Relaxed structures from a DFT study of F at the Σ9 (221)[1-10] symmetric tilt grain boundary in fcc Rh

They can include metastable forms and reference structures, such as a clean host or a free molecule. Learned potentials proposed many of the starting structures, and made any amorphous part.

A periodic cell (FRh151), relaxed in r2SCAN with the first 24 atoms held:
152
Lattice="5.3749 8.0623 0 -5.3749 8.0623 0 0 0 24.6096" pbc="T T T"
Rh 0.672 2.05 0.546
Rh -2.016 10.112 0.546
Rh 0.672 10.112 0.546
Rh 3.359 10.112 0.546
Rh -0.672 4.211 1.101
Rh 2.016 4.21 1.101
Rh -0.672 12.273 1.101
Rh 2.016 12.273 1.101
Rh -2.016 6.545 1.684
Rh 0.672 6.545 1.684
Rh 3.359 6.545 1.684
Rh 0.672 14.607 1.684
Rh -0.672 2.514 22.925
Rh -3.359 10.576 22.925
Rh -0.672 10.576 22.925
Rh 2.016 10.576 22.925
Rh -4.703 8.241 23.508
Rh -2.016 8.241 23.508
Rh 0.672 8.241 23.508
Rh 3.359 8.241 23.508
Rh -3.359 6.081 24.064
Rh -0.672 6.081 24.064
Rh 2.016 6.081 24.064
Rh -0.672 14.143 24.064
Rh -3.36 8.73 2.366
Rh -0.672 8.735 2.383
Rh 2.015 8.73 2.365
Rh 4.702 8.731 2.363
Rh 0.672 2.922 3.013
Rh -2.017 10.986 3.013
Rh 0.672 10.987 3.012
Rh 3.358 10.984 3.013
Rh -3.362 5.168 3.608
Rh -0.672 5.169 3.608
Rh 2.018 5.168 3.608
Rh -0.672 13.228 3.615
Rh -4.706 7.393 4.245
Rh 3.36 7.393 4.245
Rh -2.024 7.387 4.253
Rh 0.678 7.387 4.254
Rh -0.672 1.572 4.902
Rh -3.359 9.637 4.905
Rh -0.672 9.635 4.901
Rh 2.013 9.637 4.904
Rh -2.015 3.833 5.52
Rh 0.673 3.833 5.52
Rh -2.011 11.894 5.529
Rh 0.67 11.893 5.529
Rh -0.671 6.061 6.149
Rh -3.36 6.054 6.153
Rh 2.017 6.054 6.153
Rh -0.672 14.111 6.153
Rh -4.704 8.276 6.784
Rh -2.015 8.282 6.79
Rh 0.67 8.281 6.79
Rh 3.359 8.276 6.784
Rh -0.671 2.469 7.399
Rh -3.348 10.539 7.406
Rh -0.672 10.544 7.433
Rh 2.005 10.539 7.406
Rh -2.01 4.724 8.049
Rh 0.669 4.724 8.049
Rh -2.013 12.765 8.078
Rh 0.672 12.766 8.075
Rh -3.362 6.941 8.692
Rh 2.017 6.941 8.692
Rh -0.672 6.952 8.693
Rh -0.672 14.98 8.692
Rh 0.672 1.113 9.293
Rh -2.01 9.207 9.291
Rh 0.665 9.207 9.291
Rh 3.359 9.175 9.293
Rh -0.672 3.381 9.937
Rh 1.959 3.37 9.912
Rh 2.074 11.433 9.909
Rh -2.011 5.574 10.614
Rh 0.665 5.575 10.614
Rh 3.333 5.571 10.593
Rh 0.695 13.631 10.592
F -0.672 11.767 10.789
Rh -3.367 7.879 11.215
Rh -0.671 7.933 11.203
Rh 2.023 7.882 11.217
Rh 4.703 7.898 11.214
Rh -2.054 10.079 11.72
Rh 0.706 10.083 11.718
Rh 0.663 1.99 11.755
Rh 3.366 10.053 11.755
Rh -0.676 6.016 12.842
Rh -0.676 14.074 12.843
Rh -3.367 5.993 12.852
Rh 2.015 5.995 12.853
Rh -2.017 3.853 13.402
Rh 0.668 3.853 13.402
Rh -2.028 11.899 13.452
Rh 0.679 11.898 13.453
Rh -0.676 1.51 13.987
Rh -3.352 9.567 13.965
Rh -0.676 9.573 13.951
Rh 1.999 9.566 13.964
Rh -4.704 7.387 14.666
Rh -2.016 7.388 14.665
Rh 0.667 7.388 14.665
Rh 3.355 7.386 14.666
Rh -3.359 5.141 15.327
Rh -0.674 5.14 15.314
Rh 2.011 5.141 15.327
Rh -0.673 13.207 15.322
Rh 0.671 2.885 15.906
Rh -2.016 10.949 15.925
Rh 0.668 10.949 15.925
Rh 3.356 10.948 15.906
Rh -3.362 8.728 16.542
Rh -0.673 8.729 16.543
Rh 2.015 8.728 16.542
Rh 4.702 8.727 16.545
Rh -2.017 6.492 17.207
Rh 0.671 6.492 17.207
Rh 3.357 6.493 17.212
Rh 0.671 14.555 17.212
Rh -0.675 4.229 17.817
Rh 2.011 4.229 17.824
Rh -0.675 12.293 17.824
Rh 2.014 12.291 17.824
Rh 0.67 2.011 18.453
Rh -2.018 10.073 18.456
Rh 0.67 10.073 18.456
Rh 3.357 10.074 18.453
Rh -3.359 7.857 19.092
Rh -0.672 7.859 19.09
Rh 2.013 7.858 19.092
Rh 4.702 7.857 19.09
Rh -2.018 5.596 19.702
Rh 0.669 5.596 19.702
Rh 3.357 5.596 19.705
Rh 0.669 13.658 19.705
Rh -0.674 3.356 20.362
Rh 2.013 3.356 20.364
Rh -0.675 11.418 20.366
Rh 2.013 11.419 20.364
Rh 0.67 1.133 20.996
Rh -2.018 9.195 20.999
Rh 0.67 9.195 21
Rh 3.358 9.196 20.997
Rh -3.361 6.948 21.596
Rh -0.674 6.948 21.595
Rh 2.014 6.948 21.596
Rh -0.673 15.011 21.596
Rh -2.017 4.698 22.243
Rh 0.67 4.698 22.243
Rh -2.017 12.761 22.244
Rh 0.67 12.761 22.244

A periodic cell (FRh151), relaxed in r2SCAN with the first 24 atoms held:
152
Lattice="5.3749 8.0623 0 -5.3749 8.0623 0 0 0 24.6096" pbc="T T T"
Rh 0.672 2.05 0.546
Rh -2.016 10.112 0.546
Rh 0.672 10.112 0.546
Rh 3.359 10.112 0.546
Rh -0.672 4.211 1.101
Rh 2.016 4.21 1.101
Rh -0.672 12.273 1.101
Rh 2.016 12.273 1.101
Rh -2.016 6.545 1.684
Rh 0.672 6.545 1.684
Rh 3.359 6.545 1.684
Rh 0.672 14.607 1.684
Rh -0.672 2.514 22.925
Rh -3.359 10.576 22.925
Rh -0.672 10.576 22.925
Rh 2.016 10.576 22.925
Rh -4.703 8.241 23.508
Rh -2.016 8.241 23.508
Rh 0.672 8.241 23.508
Rh 3.359 8.241 23.508
Rh -3.359 6.081 24.064
Rh -0.672 6.081 24.064
Rh 2.016 6.081 24.064
Rh -0.672 14.143 24.064
Rh -3.36 8.728 2.37
Rh -0.673 8.729 2.369
Rh 2.015 8.728 2.366
Rh 4.702 8.728 2.366
Rh 0.669 2.92 3.013
Rh -2.016 10.983 3.011
Rh 0.674 10.983 3.012
Rh 3.359 10.978 3.011
Rh -3.36 5.163 3.614
Rh -0.671 5.162 3.613
Rh 2.014 5.17 3.608
Rh -0.67 13.233 3.609
Rh 3.357 7.39 4.249
Rh -4.707 7.391 4.251
Rh -2.018 7.398 4.273
Rh 0.671 7.392 4.25
Rh -0.673 1.564 4.905
Rh -3.359 9.636 4.903
Rh -0.672 9.636 4.903
Rh 2.016 9.627 4.905
Rh -2.014 3.828 5.513
Rh 0.68 3.82 5.527
Rh -2.016 11.897 5.511
Rh 0.666 11.883 5.527
Rh -3.366 6.04 6.149
Rh -0.667 6.041 6.149
Rh 2.018 6.053 6.157
Rh -0.676 14.115 6.157
Rh -2.017 8.237 6.77
Rh -4.697 8.274 6.801
Rh 0.662 8.274 6.8
Rh 3.358 8.268 6.791
Rh -0.681 2.467 7.403
Rh 2.028 10.53 7.403
Rh -3.403 10.572 7.388
Rh -0.625 10.575 7.385
Rh -2.016 4.71 8.054
Rh 0.664 4.718 8.059
Rh -2.016 12.756 8.071
Rh 0.68 12.781 8.06
Rh -3.372 6.916 8.706
Rh -0.66 6.912 8.706
Rh 2.017 6.926 8.707
Rh -0.675 14.989 8.707
F -2.002 9.288 8.795
Rh 0.653 1.109 9.303
Rh 0.692 9.173 9.301
Rh 3.358 9.179 9.299
Rh -0.674 3.371 9.939
Rh 2.017 11.435 9.94
Rh 2.003 3.378 9.958
Rh -0.661 11.442 9.957
Rh 0.676 5.547 10.627
Rh -2.017 5.569 10.611
Rh 3.358 5.553 10.629
Rh 0.664 13.609 10.627
Rh -3.318 7.907 11.167
Rh -0.714 7.908 11.168
Rh 2.013 7.888 11.217
Rh 4.703 7.888 11.216
Rh -2.018 10.051 11.67
Rh 0.682 1.977 11.751
Rh 0.657 10.04 11.75
Rh 3.357 10.053 11.76
Rh -3.368 6.034 12.838
Rh -0.672 6.034 12.837
Rh 2.014 6.011 12.852
Rh -0.678 14.073 12.852
Rh -2.018 3.882 13.387
Rh 0.672 3.854 13.4
Rh -2.018 11.889 13.395
Rh 0.667 11.916 13.4
Rh -0.676 1.522 13.979
Rh -3.356 9.582 13.977
Rh -0.685 9.58 13.975
Rh 2.01 9.584 13.978
Rh -4.709 7.398 14.668
Rh -2.018 7.398 14.661
Rh 0.672 7.399 14.667
Rh 3.357 7.398 14.664
Rh -3.363 5.149 15.308
Rh -0.671 5.149 15.308
Rh 2.017 5.143 15.312
Rh -0.676 13.205 15.312
Rh 0.668 2.898 15.909
Rh -2.017 10.957 15.906
Rh 0.672 10.96 15.909
Rh 3.357 10.964 15.905
Rh -3.362 8.737 16.543
Rh -0.672 8.737 16.544
Rh 2.015 8.738 16.544
Rh 4.701 8.739 16.544
Rh -2.017 6.497 17.203
Rh 0.671 6.496 17.205
Rh 3.358 6.495 17.203
Rh 0.67 14.559 17.205
Rh -0.675 4.236 17.816
Rh 2.013 4.234 17.819
Rh -0.675 12.297 17.819
Rh 2.012 12.299 17.817
Rh 0.67 2.018 18.453
Rh -2.017 10.079 18.452
Rh 0.67 10.08 18.453
Rh 3.357 10.081 18.452
Rh -3.36 7.861 19.087
Rh -0.672 7.861 19.087
Rh 2.016 7.861 19.087
Rh 4.702 7.861 19.087
Rh -2.018 5.6 19.7
Rh 0.67 5.6 19.701
Rh 3.357 5.599 19.701
Rh 0.669 13.662 19.701
Rh -0.674 3.361 20.362
Rh 2.013 3.36 20.363
Rh -0.675 11.422 20.363
Rh 2.013 11.423 20.362
Rh 0.67 1.135 20.995
Rh -2.017 9.197 20.996
Rh 0.671 9.198 20.996
Rh 3.358 9.198 20.995
Rh -3.361 6.95 21.594
Rh -0.673 6.95 21.594
Rh 2.014 6.95 21.594
Rh -0.674 15.013 21.594
Rh -2.017 4.7 22.241
Rh 0.67 4.7 22.244
Rh -2.017 12.763 22.243
Rh 0.671 12.762 22.244

A slab (FRh152, net moment 6.8 μB), relaxed in r2SCAN with the first 24 atoms held:
153
Lattice="5.3749 8.0623 0 -5.3749 8.0623 0 0 0 36.47" pbc="T T F"
Rh -0.674 2.498 16.539
Rh -3.361 10.56 16.539
Rh -0.673 10.56 16.539
Rh 2.014 10.56 16.539
Rh -4.705 8.234 17.149
Rh -2.017 8.234 17.149
Rh 0.67 8.234 17.149
Rh 3.358 8.234 17.149
Rh -3.361 6.07 17.683
Rh -0.674 6.07 17.683
Rh 2.014 6.069 17.683
Rh -0.673 14.132 17.683
Rh 0.67 2.067 18.78
Rh -2.017 10.13 18.78
Rh 0.67 10.13 18.78
Rh 3.358 10.13 18.78
Rh -0.674 4.225 19.342
Rh 2.014 4.225 19.342
Rh -0.673 12.287 19.342
Rh 2.014 12.287 19.342
Rh -2.017 6.571 19.915
Rh 0.67 6.571 19.915
Rh 3.358 6.571 19.915
Rh 0.67 14.633 19.915
F 0.669 6.29 4.879
Rh -0.693 5.996 6.449
Rh 2.026 5.995 6.449
Rh -3.374 5.971 6.504
Rh -0.667 14.034 6.504
Rh -2.02 3.795 7.076
Rh 0.668 3.784 7.094
Rh 0.666 11.848 7.077
Rh -2.021 11.857 7.076
Rh -0.679 1.59 7.683
Rh -3.363 9.653 7.684
Rh -0.678 9.651 7.686
Rh 2.012 9.652 7.686
Rh -4.706 7.417 8.236
Rh -2.013 7.405 8.232
Rh 3.349 7.405 8.231
Rh 0.668 7.414 8.263
Rh -3.362 5.152 8.936
Rh -0.678 5.158 8.918
Rh 2.019 5.157 8.918
Rh -0.672 13.215 8.936
Rh 0.671 2.895 9.574
Rh 0.671 10.946 9.57
Rh -2.018 10.95 9.569
Rh 3.36 10.95 9.568
Rh -3.361 8.7 10.162
Rh -0.675 8.699 10.166
Rh 2.016 8.698 10.166
Rh 4.702 8.7 10.161
Rh -2.018 6.472 10.82
Rh 0.67 6.466 10.825
Rh 3.358 6.473 10.82
Rh 0.67 14.538 10.823
Rh -0.675 4.228 11.444
Rh 2.014 4.228 11.444
Rh -0.675 12.294 11.433
Rh 2.013 12.294 11.433
Rh 0.669 2.004 12.08
Rh -2.017 10.067 12.081
Rh 0.669 10.068 12.079
Rh 3.355 10.067 12.08
Rh -3.361 7.854 12.702
Rh -0.673 7.853 12.703
Rh 2.014 7.853 12.703
Rh 4.701 7.854 12.702
Rh -2.018 5.597 13.331
Rh 0.67 5.599 13.333
Rh 3.357 5.597 13.331
Rh 0.67 13.659 13.331
Rh -0.675 3.348 13.989
Rh 2.012 3.348 13.99
Rh -0.675 11.41 13.988
Rh 2.012 11.409 13.988
Rh 0.669 1.122 14.621
Rh -2.018 9.184 14.62
Rh 0.669 9.185 14.62
Rh 3.357 9.184 14.62
Rh -3.362 6.948 15.225
Rh -0.675 6.948 15.224
Rh 2.013 6.948 15.225
Rh -0.675 15.01 15.225
Rh -2.019 4.691 15.862
Rh 0.669 4.691 15.862
Rh -2.018 12.753 15.862
Rh 0.669 12.753 15.861
Rh -3.362 8.754 20.608
Rh -0.675 8.754 20.608
Rh 2.012 8.754 20.608
Rh 4.7 8.754 20.608
Rh 0.669 2.944 21.251
Rh -2.019 11.006 21.251
Rh 0.669 11.007 21.251
Rh 3.356 11.006 21.251
Rh -3.362 5.188 21.848
Rh -0.675 5.188 21.848
Rh 2.013 5.188 21.848
Rh -0.675 13.25 21.848
Rh -4.706 7.41 22.48
Rh -2.019 7.41 22.48
Rh 0.669 7.41 22.479
Rh 3.356 7.41 22.48
Rh -0.674 1.592 23.141
Rh -3.361 9.655 23.141
Rh -0.674 9.655 23.142
Rh 2.014 9.655 23.142
Rh -2.017 3.854 23.765
Rh 0.67 3.854 23.765
Rh -2.017 11.917 23.765
Rh 0.67 11.917 23.765
Rh -3.362 6.07 24.387
Rh -0.675 6.07 24.387
Rh 2.013 6.069 24.387
Rh -0.675 14.132 24.387
Rh -4.706 8.292 25.04
Rh -2.019 8.292 25.04
Rh 0.669 8.293 25.04
Rh 3.356 8.292 25.04
Rh -0.673 2.474 25.647
Rh -3.361 10.536 25.647
Rh -0.673 10.536 25.647
Rh 2.014 10.536 25.647
Rh -2.016 4.7 26.303
Rh 0.671 4.7 26.303
Rh -2.016 12.762 26.303
Rh 0.671 12.762 26.303
Rh -3.36 6.943 26.902
Rh -0.672 6.943 26.902
Rh 2.015 6.943 26.902
Rh -0.672 15.005 26.902
Rh 0.671 1.15 27.536
Rh -2.017 9.212 27.536
Rh 0.671 9.212 27.537
Rh 3.358 9.212 27.536
Rh -0.675 3.411 28.233
Rh 2.013 3.412 28.233
Rh -0.675 11.474 28.233
Rh 2.013 11.474 28.233
Rh -2.021 5.646 28.789
Rh 0.667 5.646 28.788
Rh 3.354 5.646 28.789
Rh 0.667 13.709 28.789
Rh -3.364 7.852 29.395
Rh -0.677 7.852 29.395
Rh 2.01 7.852 29.395
Rh 4.698 7.852 29.395
Rh 0.667 1.972 29.969
Rh -2.021 10.034 29.969
Rh 0.667 10.034 29.969
Rh 3.354 10.034 29.969

A slab (FRh152, net moment 6.8 μB), relaxed in r2SCAN with the first 24 atoms held:
153
Lattice="5.3749 8.0623 0 -5.3749 8.0623 0 0 0 36.47" pbc="T T F"
Rh -0.674 2.498 16.539
Rh -3.361 10.56 16.539
Rh -0.673 10.56 16.539
Rh 2.014 10.56 16.539
Rh -4.705 8.234 17.149
Rh -2.017 8.234 17.149
Rh 0.67 8.234 17.149
Rh 3.358 8.234 17.149
Rh -3.361 6.07 17.683
Rh -0.674 6.07 17.683
Rh 2.014 6.069 17.683
Rh -0.673 14.132 17.683
Rh 0.67 2.067 18.78
Rh -2.017 10.13 18.78
Rh 0.67 10.13 18.78
Rh 3.358 10.13 18.78
Rh -0.674 4.225 19.342
Rh 2.014 4.225 19.342
Rh -0.673 12.287 19.342
Rh 2.014 12.287 19.342
Rh -2.017 6.571 19.915
Rh 0.67 6.571 19.915
Rh 3.358 6.571 19.915
Rh 0.67 14.633 19.915
F -0.699 14.516 4.584
Rh -0.673 14.062 6.438
Rh -3.329 5.976 6.495
Rh -0.676 5.972 6.505
Rh 1.978 5.977 6.494
Rh -2.017 3.787 7.077
Rh 0.667 3.788 7.078
Rh -2.013 11.873 7.081
Rh 0.663 11.872 7.08
Rh -0.675 1.587 7.689
Rh -3.358 9.661 7.682
Rh -0.675 9.657 7.686
Rh 2.008 9.659 7.682
Rh -4.708 7.402 8.232
Rh -2.016 7.421 8.236
Rh 0.669 7.421 8.236
Rh 3.361 7.402 8.233
Rh -3.355 5.157 8.93
Rh -0.672 5.154 8.937
Rh 2.011 5.158 8.93
Rh -0.672 13.224 8.911
Rh 0.674 2.886 9.569
Rh 3.359 10.948 9.569
Rh -2.01 10.96 9.572
Rh 0.669 10.96 9.573
Rh -3.362 8.699 10.158
Rh -0.672 8.705 10.163
Rh 2.019 8.699 10.158
Rh 4.704 8.697 10.165
Rh -2.016 6.477 10.822
Rh 0.671 6.476 10.822
Rh 3.362 6.466 10.82
Rh 0.668 14.528 10.819
Rh -0.674 4.233 11.432
Rh 2.015 4.232 11.434
Rh 2.012 12.294 11.434
Rh -0.673 12.28 11.472
Rh 0.67 2.006 12.078
Rh -2.02 10.065 12.081
Rh 0.673 10.065 12.081
Rh 3.358 10.069 12.078
Rh -3.361 7.853 12.701
Rh -0.673 7.854 12.704
Rh 2.016 7.853 12.701
Rh 4.702 7.852 12.7
Rh -2.016 5.597 13.33
Rh 0.671 5.597 13.33
Rh 3.357 5.598 13.333
Rh 0.672 13.661 13.332
Rh -0.674 3.348 13.989
Rh 2.011 3.347 13.99
Rh -0.675 11.408 13.995
Rh 2.014 11.409 13.99
Rh 0.669 1.122 14.619
Rh -2.018 9.183 14.622
Rh 0.671 9.182 14.622
Rh 3.358 9.184 14.619
Rh -3.362 6.948 15.225
Rh -0.674 6.947 15.226
Rh 2.013 6.948 15.225
Rh -0.674 15.011 15.225
Rh -2.018 4.69 15.862
Rh 0.669 4.69 15.862
Rh -2.019 12.754 15.863
Rh 0.67 12.754 15.863
Rh -3.362 8.754 20.608
Rh -0.675 8.754 20.608
Rh 2.013 8.754 20.608
Rh 4.7 8.754 20.608
Rh 0.669 2.944 21.251
Rh -2.019 11.007 21.251
Rh 0.669 11.007 21.251
Rh 3.356 11.007 21.251
Rh -3.362 5.188 21.848
Rh -0.674 5.188 21.848
Rh 2.013 5.189 21.848
Rh -0.674 13.251 21.848
Rh -4.706 7.411 22.479
Rh -2.019 7.411 22.48
Rh 0.669 7.411 22.48
Rh 3.356 7.411 22.479
Rh -0.674 1.593 23.142
Rh -3.361 9.655 23.142
Rh -0.674 9.655 23.142
Rh 2.014 9.655 23.142
Rh -2.017 3.855 23.765
Rh 0.671 3.855 23.765
Rh -2.017 11.917 23.765
Rh 0.67 11.917 23.765
Rh -3.362 6.07 24.387
Rh -0.674 6.07 24.388
Rh 2.013 6.07 24.387
Rh -0.674 14.132 24.387
Rh -4.706 8.293 25.04
Rh -2.018 8.293 25.04
Rh 0.669 8.293 25.04
Rh 3.357 8.293 25.04
Rh -0.673 2.475 25.647
Rh -3.361 10.537 25.647
Rh -0.673 10.537 25.647
Rh 2.014 10.537 25.647
Rh -2.016 4.7 26.303
Rh 0.671 4.7 26.303
Rh -2.016 12.763 26.303
Rh 0.672 12.763 26.303
Rh -3.359 6.944 26.902
Rh -0.672 6.944 26.903
Rh 2.015 6.944 26.902
Rh -0.672 15.006 26.902
Rh 0.671 1.15 27.537
Rh -2.016 9.213 27.537
Rh 0.671 9.213 27.537
Rh 3.359 9.213 27.537
Rh -0.674 3.412 28.233
Rh 2.013 3.412 28.233
Rh -0.674 11.475 28.233
Rh 2.013 11.475 28.233
Rh -2.02 5.647 28.789
Rh 0.667 5.647 28.789
Rh 3.355 5.647 28.789
Rh 0.667 13.709 28.789
Rh -3.364 7.853 29.395
Rh -0.677 7.853 29.395
Rh 2.011 7.853 29.395
Rh 4.698 7.853 29.395
Rh 0.667 1.972 29.969
Rh -2.02 10.035 29.969
Rh 0.667 10.035 29.969
Rh 3.355 10.035 29.969

A slab (FRh152, net moment 7.3 μB), relaxed in r2SCAN with the first 24 atoms held:
153
Lattice="5.3749 8.0623 0 -5.3749 8.0623 0 0 0 36.47" pbc="T T F"
Rh -0.674 2.498 16.539
Rh -3.361 10.56 16.539
Rh -0.673 10.56 16.539
Rh 2.014 10.56 16.539
Rh -4.705 8.234 17.149
Rh -2.017 8.234 17.149
Rh 0.67 8.234 17.149
Rh 3.358 8.234 17.149
Rh -3.361 6.07 17.683
Rh -0.674 6.07 17.683
Rh 2.014 6.069 17.683
Rh -0.673 14.132 17.683
Rh 0.67 2.067 18.78
Rh -2.017 10.13 18.78
Rh 0.67 10.13 18.78
Rh 3.358 10.13 18.78
Rh -0.674 4.225 19.342
Rh 2.014 4.225 19.342
Rh -0.673 12.287 19.342
Rh 2.014 12.287 19.342
Rh -2.017 6.571 19.915
Rh 0.67 6.571 19.915
Rh 3.358 6.571 19.915
Rh 0.67 14.633 19.915
F -3.362 8.167 5.84
Rh -0.651 5.982 6.51
Rh 2.011 5.971 6.503
Rh -3.363 6.126 6.488
Rh -0.702 14.044 6.509
Rh -2.039 3.845 7.066
Rh 0.66 3.785 7.065
Rh -2.013 11.848 7.065
Rh 0.688 11.908 7.067
Rh -3.364 9.555 7.58
Rh -0.69 1.584 7.682
Rh -0.663 9.647 7.681
Rh 2.011 9.668 7.672
Rh 0.684 7.42 8.245
Rh 3.341 7.42 8.244
Rh -4.739 7.396 8.31
Rh -1.985 7.397 8.309
Rh -0.663 5.143 8.934
Rh 2.014 5.14 8.933
Rh -3.361 5.161 8.935
Rh -0.682 13.205 8.935
Rh 0.688 2.857 9.532
Rh -2.033 10.921 9.532
Rh 0.666 10.955 9.561
Rh 3.364 10.955 9.56
Rh -3.36 8.694 10.177
Rh -0.668 8.705 10.175
Rh 2.014 8.713 10.167
Rh 4.697 8.706 10.175
Rh -2.013 6.466 10.836
Rh 0.674 6.472 10.825
Rh 3.353 6.473 10.824
Rh 0.666 14.528 10.837
Rh -0.671 4.227 11.432
Rh 2.012 4.222 11.419
Rh -0.679 12.289 11.432
Rh 2.012 12.288 11.436
Rh 0.669 2.007 12.076
Rh -2.018 10.069 12.076
Rh 0.67 10.074 12.083
Rh 3.356 10.074 12.083
Rh -3.361 7.851 12.707
Rh -0.672 7.855 12.706
Rh 2.014 7.856 12.704
Rh 4.7 7.855 12.707
Rh -2.014 5.592 13.331
Rh 0.673 5.593 13.329
Rh 3.354 5.593 13.329
Rh 0.666 13.654 13.332
Rh -0.673 3.347 13.99
Rh 2.012 3.345 13.985
Rh -0.677 11.409 13.991
Rh 2.012 11.415 13.992
Rh 0.669 1.122 14.62
Rh -2.019 9.184 14.62
Rh 0.669 9.185 14.621
Rh 3.356 9.186 14.621
Rh -3.362 6.944 15.219
Rh -0.674 6.946 15.224
Rh 2.013 6.949 15.224
Rh -0.676 15.009 15.224
Rh -2.018 4.69 15.866
Rh 0.67 4.691 15.861
Rh -2.02 12.753 15.861
Rh 0.668 12.752 15.866
Rh -3.362 8.754 20.608
Rh -0.675 8.754 20.608
Rh 2.012 8.754 20.608
Rh 4.7 8.754 20.608
Rh 0.668 2.944 21.251
Rh -2.019 11.007 21.251
Rh 0.669 11.006 21.251
Rh 3.356 11.006 21.251
Rh -3.362 5.188 21.848
Rh -0.675 5.188 21.848
Rh 2.013 5.188 21.848
Rh -0.674 13.25 21.848
Rh -4.706 7.41 22.479
Rh -2.019 7.41 22.479
Rh 0.669 7.41 22.479
Rh 3.356 7.41 22.48
Rh -0.674 1.593 23.141
Rh -3.361 9.655 23.141
Rh -0.674 9.655 23.141
Rh 2.013 9.655 23.141
Rh -2.017 3.854 23.765
Rh 0.67 3.855 23.765
Rh -2.017 11.917 23.765
Rh 0.67 11.917 23.765
Rh -3.362 6.07 24.387
Rh -0.675 6.07 24.387
Rh 2.013 6.07 24.387
Rh -0.674 14.132 24.387
Rh -4.706 8.293 25.04
Rh -2.019 8.293 25.04
Rh 0.669 8.293 25.04
Rh 3.356 8.293 25.04
Rh -0.674 2.474 25.647
Rh -3.361 10.537 25.647
Rh -0.673 10.537 25.647
Rh 2.014 10.537 25.647
Rh -2.016 4.7 26.303
Rh 0.671 4.7 26.303
Rh -2.016 12.762 26.303
Rh 0.671 12.762 26.303
Rh -3.36 6.943 26.902
Rh -0.672 6.943 26.902
Rh 2.015 6.943 26.902
Rh -0.672 15.005 26.902
Rh 0.671 1.15 27.536
Rh -2.017 9.212 27.536
Rh 0.671 9.212 27.536
Rh 3.358 9.212 27.536
Rh -0.675 3.412 28.233
Rh 2.012 3.411 28.232
Rh -0.675 11.474 28.233
Rh 2.012 11.474 28.232
Rh -2.021 5.646 28.789
Rh 0.667 5.646 28.789
Rh 3.354 5.646 28.789
Rh 0.667 13.709 28.788
Rh -3.365 7.852 29.395
Rh -0.677 7.853 29.395
Rh 2.01 7.853 29.395
Rh 4.698 7.852 29.395
Rh 0.667 1.972 29.969
Rh -2.021 10.034 29.969
Rh 0.667 10.034 29.969
Rh 3.354 10.034 29.969
